Relaxed structures from a DFT study of CH3Cl adsorbed on Si/Ti-terminated Ti5Si3(0001)

They can include metastable forms and reference structures, such as a clean host or a free molecule. Learned potentials proposed many of the starting structures, and made any amorphous part.

A slab (CClH3Si36Ti54, net moment 1 μB), relaxed in rev-vdW-DF2 with the first 48 atoms held:
95
Lattice="12.894 0 0 -6.447 11.1665 0 0 0 25" pbc="T T F"
Si 6.447 0.807 6
Si 2.525 1.458 6
Si 10.369 1.458 6
Ti 0 1.858 6
Ti 4.838 2.793 6
Ti 8.056 2.793 6
Si 0 4.529 6
Si 3.922 5.18 6
Si 8.972 5.18 6
Ti 6.447 5.58 6
Ti -1.609 6.515 6
Ti 1.609 6.515 6
Si 6.447 8.251 6
Si -2.525 8.902 6
Si 2.525 8.902 6
Ti 0 9.303 6
Ti -4.838 10.237 6
Ti 4.838 10.237 6
Ti 4.298 0 7.276
Ti 8.596 0 7.276
Ti -2.149 3.722 7.276
Ti 2.149 3.722 7.276
Ti -4.298 7.444 7.276
Ti 4.298 7.444 7.276
Ti 1.609 0.929 8.552
Ti 11.285 0.929 8.552
Ti 6.447 1.864 8.552
Si 3.922 2.264 8.552
Si 8.972 2.264 8.552
Si 0 2.915 8.552
Ti 4.838 4.651 8.552
Ti 8.056 4.651 8.552
Ti 0 5.586 8.552
Si -2.525 5.987 8.552
Si 2.525 5.987 8.552
Si 6.447 6.637 8.552
Ti -1.609 8.373 8.552
Ti 1.609 8.373 8.552
Ti 6.447 9.308 8.552
Si -3.922 9.709 8.552
Si 3.922 9.709 8.552
Si 0 10.36 8.552
Ti 4.298 0 9.829
Ti 8.596 0 9.829
Ti -2.149 3.722 9.829
Ti 2.149 3.722 9.829
Ti -4.298 7.444 9.829
Ti 4.298 7.444 9.829
Ti -1.578 6.534 11.045
Ti 1.56 6.531 11.049
Ti -0.011 9.253 11.05
Ti 4.886 10.265 11.048
Si 6.453 0.745 11.14
Si 2.557 1.476 11.086
Si 10.357 1.468 11.071
Ti 0.01 1.821 11.076
Ti 4.873 2.814 11.088
Ti 8.039 2.8 11.082
Si -0.004 4.492 11.114
Si 3.871 5.217 11.14
Si 9.015 5.205 11.136
Ti 6.444 5.562 11.083
Si 6.449 8.237 11.071
Si -2.561 8.918 11.114
Si 2.533 8.907 11.146
Ti -4.866 10.265 11.074
Ti 4.255 0.012 12.535
Ti 2.137 3.678 12.535
Ti 10.759 3.665 12.539
Ti 4.345 7.531 12.526
Ti 8.552 7.483 12.539
Ti 2.247 11.163 12.526
Ti 11.339 0.857 13.431
Ti 6.412 9.392 13.432
Ti 1.646 0.95 13.489
Ti 6.457 1.872 13.493
Ti 8.015 4.626 13.479
Ti 4.848 4.657 13.493
Ti -0.007 5.591 13.506
Si -2.583 5.953 13.498
Si 2.568 5.978 13.489
Ti -1.608 8.364 13.504
Si 0.014 10.402 13.491
Si 3.97 2.292 13.695
Si 8.948 2.268 13.696
Si -0.003 2.884 13.69
Si 6.439 6.613 13.698
Ti 1.706 8.429 13.707
Si -3.949 9.722 13.687
Si 3.907 9.699 13.93
Cl -0.095 7.39 15.218
C 2.817 9.071 15.598
H 2.784 7.994 15.859
H 1.866 9.578 15.856
H 3.577 9.513 16.259

A slab (CClH3Si36Ti54, net moment 1.7 μB), relaxed in rev-vdW-DF2 with the first 48 atoms held:
95
Lattice="12.894 0 0 -6.447 11.1665 0 0 0 25" pbc="T T F"
Si 6.447 0.807 6
Si 2.525 1.458 6
Si 10.369 1.458 6
Ti 0 1.858 6
Ti 4.838 2.793 6
Ti 8.056 2.793 6
Si 0 4.529 6
Si 3.922 5.18 6
Si 8.972 5.18 6
Ti 6.447 5.58 6
Ti -1.609 6.515 6
Ti 1.609 6.515 6
Si 6.447 8.251 6
Si -2.525 8.902 6
Si 2.525 8.902 6
Ti 0 9.303 6
Ti -4.838 10.237 6
Ti 4.838 10.237 6
Ti 4.298 0 7.276
Ti 8.596 0 7.276
Ti -2.149 3.722 7.276
Ti 2.149 3.722 7.276
Ti -4.298 7.444 7.276
Ti 4.298 7.444 7.276
Ti 1.609 0.929 8.552
Ti 11.285 0.929 8.552
Ti 6.447 1.864 8.552
Si 3.922 2.264 8.552
Si 8.972 2.264 8.552
Si 0 2.915 8.552
Ti 4.838 4.651 8.552
Ti 8.056 4.651 8.552
Ti 0 5.586 8.552
Si -2.525 5.987 8.552
Si 2.525 5.987 8.552
Si 6.447 6.637 8.552
Ti -1.609 8.373 8.552
Ti 1.609 8.373 8.552
Ti 6.447 9.308 8.552
Si -3.922 9.709 8.552
Si 3.922 9.709 8.552
Si 0 10.36 8.552
Ti 4.298 0 9.829
Ti 8.596 0 9.829
Ti -2.149 3.722 9.829
Ti 2.149 3.722 9.829
Ti -4.298 7.444 9.829
Ti 4.298 7.444 9.829
Si 6.446 0.766 11.098
Si 2.55 1.476 11.085
Si 10.339 1.476 11.088
Ti -0.003 1.828 11.081
Ti 4.864 2.807 11.087
Ti 8.027 2.808 11.081
Si 0 4.495 11.089
Si 3.892 5.197 11.094
Si 9.006 5.199 11.1
Ti 6.447 5.55 11.086
Ti -1.577 6.532 11.075
Ti 1.586 6.529 11.07
Si 6.443 8.22 11.087
Si -2.556 8.92 11.138
Si 2.555 8.919 11.086
Ti 0.002 9.267 11.071
Ti -4.874 10.258 11.074
Ti 4.863 10.255 11.082
Ti 4.279 0.017 12.536
Ti 8.607 0.002 12.535
Ti 2.146 3.717 12.538
Ti 10.746 3.714 12.537
Ti 4.298 7.45 12.538
Ti 8.572 7.449 12.533
Ti 1.603 8.376 13.448
Ti 11.27 0.938 13.466
Ti 1.617 0.95 13.461
Ti 6.444 1.86 13.463
Ti 4.815 4.663 13.473
Ti 8.062 4.657 13.469
Ti -0.007 5.59 13.453
Ti 6.435 9.284 13.468
Si -2.511 5.999 13.635
Ti -1.662 8.399 13.614
Si -3.981 9.741 13.648
Si -0.003 10.342 13.623
Si 3.955 2.292 13.693
Si 8.935 2.285 13.679
Si -0.004 2.882 13.677
Si 2.489 6.006 13.658
Si 6.438 6.593 13.688
Si 3.951 9.728 13.679
Cl -1.78 8.254 16.145
H -2.574 10.488 16.395
H -0.793 10.361 16.673
C -1.774 9.922 16.883
H -1.951 9.788 17.954

A slab (CClH3Si36Ti54, net moment 1.9 μB), relaxed in rev-vdW-DF2 with the first 48 atoms held:
95
Lattice="12.894 0 0 -6.447 11.1665 0 0 0 25" pbc="T T F"
Si 6.447 0.807 6
Si 2.525 1.458 6
Si 10.369 1.458 6
Ti 0 1.858 6
Ti 4.838 2.793 6
Ti 8.056 2.793 6
Si 0 4.529 6
Si 3.922 5.18 6
Si 8.972 5.18 6
Ti 6.447 5.58 6
Ti -1.609 6.515 6
Ti 1.609 6.515 6
Si 6.447 8.251 6
Si -2.525 8.902 6
Si 2.525 8.902 6
Ti 0 9.303 6
Ti -4.838 10.237 6
Ti 4.838 10.237 6
Ti 4.298 0 7.276
Ti 8.596 0 7.276
Ti -2.149 3.722 7.276
Ti 2.149 3.722 7.276
Ti -4.298 7.444 7.276
Ti 4.298 7.444 7.276
Ti 1.609 0.929 8.552
Ti 11.285 0.929 8.552
Ti 6.447 1.864 8.552
Si 3.922 2.264 8.552
Si 8.972 2.264 8.552
Si 0 2.915 8.552
Ti 4.838 4.651 8.552
Ti 8.056 4.651 8.552
Ti 0 5.586 8.552
Si -2.525 5.987 8.552
Si 2.525 5.987 8.552
Si 6.447 6.637 8.552
Ti -1.609 8.373 8.552
Ti 1.609 8.373 8.552
Ti 6.447 9.308 8.552
Si -3.922 9.709 8.552
Si 3.922 9.709 8.552
Si 0 10.36 8.552
Ti 4.298 0 9.829
Ti 8.596 0 9.829
Ti -2.149 3.722 9.829
Ti 2.149 3.722 9.829
Ti -4.298 7.444 9.829
Ti 4.298 7.444 9.829
Si 6.447 0.772 11.137
Si 2.561 1.477 11.098
Si 10.334 1.478 11.1
Ti 0.001 1.825 11.082
Ti 4.867 2.813 11.071
Ti 8.025 2.814 11.073
Si 0 4.495 11.087
Si 3.891 5.198 11.087
Si 9.002 5.197 11.089
Ti 6.447 5.554 11.071
Ti -1.582 6.529 11.081
Ti 1.58 6.529 11.081
Si 6.447 8.218 11.094
Si -2.554 8.915 11.085
Si 2.554 8.914 11.086
Ti 0 9.262 11.076
Ti -4.863 10.254 11.086
Ti 4.864 10.253 11.086
Ti -2.141 3.729 12.537
Ti 2.14 3.73 12.536
Ti -4.292 7.443 12.538
Ti 4.294 7.443 12.538
Ti -2.152 11.144 12.536
Ti 2.155 11.142 12.533
Ti 4.84 4.644 13.448
Ti 1.613 0.927 13.463
Ti 11.277 0.93 13.469
Ti 8.055 4.642 13.452
Ti 0 5.567 13.466
Ti -1.633 8.37 13.462
Ti 1.637 8.375 13.467
Ti 6.449 9.285 13.472
Ti 6.451 1.807 13.614
Si 3.939 2.272 13.623
Si 8.956 2.27 13.632
Si 0 2.872 13.681
Si -2.494 6 13.678
Si 2.495 6.001 13.677
Si 6.448 6.596 13.66
Si -3.961 9.723 13.69
Si 3.965 9.723 13.688
Si 0.002 10.292 13.652
Cl 6.639 1.783 16.146
H -1.365 11.16 16.384
H 4.324 1.604 16.694
C 5.189 0.961 16.886
H 5.403 0.855 17.953

A slab (CClH3Si36Ti54, net moment 3.5 μB), relaxed in rev-vdW-DF2 with the first 48 atoms held:
95
Lattice="12.894 0 0 -6.447 11.1665 0 0 0 25" pbc="T T F"
Si 6.447 0.807 6
Si 2.525 1.458 6
Si 10.369 1.458 6
Ti 0 1.858 6
Ti 4.838 2.793 6
Ti 8.056 2.793 6
Si 0 4.529 6
Si 3.922 5.18 6
Si 8.972 5.18 6
Ti 6.447 5.58 6
Ti -1.609 6.515 6
Ti 1.609 6.515 6
Si 6.447 8.251 6
Si -2.525 8.902 6
Si 2.525 8.902 6
Ti 0 9.303 6
Ti -4.838 10.237 6
Ti 4.838 10.237 6
Ti 4.298 0 7.276
Ti 8.596 0 7.276
Ti -2.149 3.722 7.276
Ti 2.149 3.722 7.276
Ti -4.298 7.444 7.276
Ti 4.298 7.444 7.276
Ti 1.609 0.929 8.552
Ti 11.285 0.929 8.552
Ti 6.447 1.864 8.552
Si 3.922 2.264 8.552
Si 8.972 2.264 8.552
Si 0 2.915 8.552
Ti 4.838 4.651 8.552
Ti 8.056 4.651 8.552
Ti 0 5.586 8.552
Si -2.525 5.987 8.552
Si 2.525 5.987 8.552
Si 6.447 6.637 8.552
Ti -1.609 8.373 8.552
Ti 1.609 8.373 8.552
Ti 6.447 9.308 8.552
Si -3.922 9.709 8.552
Si 3.922 9.709 8.552
Si 0 10.36 8.552
Ti 4.298 0 9.829
Ti 8.596 0 9.829
Ti -2.149 3.722 9.829
Ti 2.149 3.722 9.829
Ti -4.298 7.444 9.829
Ti 4.298 7.444 9.829
Ti -1.56 6.531 11.049
Ti 1.577 6.534 11.045
Ti 0.01 9.252 11.049
Ti -4.887 10.266 11.049
Si 6.44 0.745 11.139
Si 2.536 1.468 11.072
Si 10.337 1.476 11.086
Ti -0.01 1.822 11.076
Ti 4.855 2.8 11.083
Ti 8.021 2.813 11.087
Si 0.004 4.492 11.114
Si 3.878 5.205 11.135
Si 9.022 5.216 11.14
Ti 6.449 5.562 11.083
Si 6.444 8.237 11.071
Si -2.535 8.907 11.147
Si 2.559 8.917 11.113
Ti 4.864 10.264 11.076
Ti 8.639 0.01 12.534
Ti 2.135 3.666 12.539
Ti 10.758 3.679 12.534
Ti -4.344 7.53 12.526
Ti 4.34 7.485 12.539
Ti -2.246 11.164 12.526
Ti 1.558 0.858 13.433
Ti 6.483 9.39 13.431
Ti 11.248 0.95 13.489
Ti 6.437 1.869 13.492
Ti 4.876 4.629 13.478
Ti 8.046 4.657 13.492
Ti 0.007 5.592 13.506
Si -2.568 5.977 13.491
Si 2.583 5.954 13.499
Ti 1.609 8.365 13.506
Si -0.014 10.401 13.492
Si 3.947 2.27 13.697
Si 8.925 2.292 13.693
Si 0.003 2.883 13.691
Si 6.455 6.614 13.696
Ti -1.706 8.428 13.706
Si 3.952 9.723 13.691
Si -3.907 9.7 13.929
Cl 0.095 7.392 15.218
C -2.824 9.065 15.598
H -2.749 7.984 15.834
H -1.902 9.605 15.883
H -3.618 9.448 16.257

A slab (CClH3Si36Ti54, net moment 1.8 μB), relaxed in rev-vdW-DF2 with the first 48 atoms held:
95
Lattice="12.894 0 0 -6.447 11.1665 0 0 0 25" pbc="T T F"
Si 6.447 0.807 6
Si 2.525 1.458 6
Si 10.369 1.458 6
Ti 0 1.858 6
Ti 4.838 2.793 6
Ti 8.056 2.793 6
Si 0 4.529 6
Si 3.922 5.18 6
Si 8.972 5.18 6
Ti 6.447 5.58 6
Ti -1.609 6.515 6
Ti 1.609 6.515 6
Si 6.447 8.251 6
Si -2.525 8.902 6
Si 2.525 8.902 6
Ti 0 9.303 6
Ti -4.838 10.237 6
Ti 4.838 10.237 6
Ti 4.298 0 7.276
Ti 8.596 0 7.276
Ti -2.149 3.722 7.276
Ti 2.149 3.722 7.276
Ti -4.298 7.444 7.276
Ti 4.298 7.444 7.276
Ti 1.609 0.929 8.552
Ti 11.285 0.929 8.552
Ti 6.447 1.864 8.552
Si 3.922 2.264 8.552
Si 8.972 2.264 8.552
Si 0 2.915 8.552
Ti 4.838 4.651 8.552
Ti 8.056 4.651 8.552
Ti 0 5.586 8.552
Si -2.525 5.987 8.552
Si 2.525 5.987 8.552
Si 6.447 6.637 8.552
Ti -1.609 8.373 8.552
Ti 1.609 8.373 8.552
Ti 6.447 9.308 8.552
Si -3.922 9.709 8.552
Si 3.922 9.709 8.552
Si 0 10.36 8.552
Ti 4.298 0 9.829
Ti 8.596 0 9.829
Ti -2.149 3.722 9.829
Ti 2.149 3.722 9.829
Ti -4.298 7.444 9.829
Ti 4.298 7.444 9.829
Si 6.447 0.772 11.137
Si 2.561 1.477 11.098
Si 10.334 1.478 11.1
Ti 0.001 1.825 11.082
Ti 4.867 2.813 11.071
Ti 8.025 2.813 11.073
Si 0 4.495 11.087
Si 3.891 5.198 11.087
Si 9.002 5.197 11.089
Ti 6.447 5.554 11.071
Ti -1.582 6.529 11.081
Ti 1.58 6.529 11.081
Si 6.448 8.218 11.094
Si -2.554 8.915 11.085
Si 2.554 8.914 11.086
Ti 0 9.262 11.076
Ti -4.863 10.254 11.086
Ti 4.864 10.253 11.086
Ti -2.141 3.729 12.537
Ti 2.14 3.73 12.536
Ti -4.292 7.442 12.538
Ti 4.295 7.443 12.538
Ti -2.152 11.144 12.536
Ti 2.156 11.142 12.533
Ti 4.84 4.644 13.448
Ti 1.614 0.927 13.463
Ti 11.277 0.93 13.469
Ti 8.055 4.641 13.452
Ti 0.001 5.567 13.466
Ti -1.633 8.37 13.462
Ti 1.637 8.374 13.467
Ti 6.449 9.285 13.472
Ti 6.452 1.807 13.614
Si 3.939 2.271 13.622
Si 8.956 2.27 13.632
Si 0.001 2.871 13.681
Si -2.494 6 13.678
Si 2.495 6.001 13.677
Si 6.448 6.596 13.66
Si -3.96 9.722 13.69
Si 3.965 9.722 13.688
Si 0.002 10.291 13.652
Cl 6.637 1.782 16.146
H -1.336 11.135 16.4
H 4.319 1.57 16.669
C 5.193 0.947 16.884
H 5.396 0.867 17.956
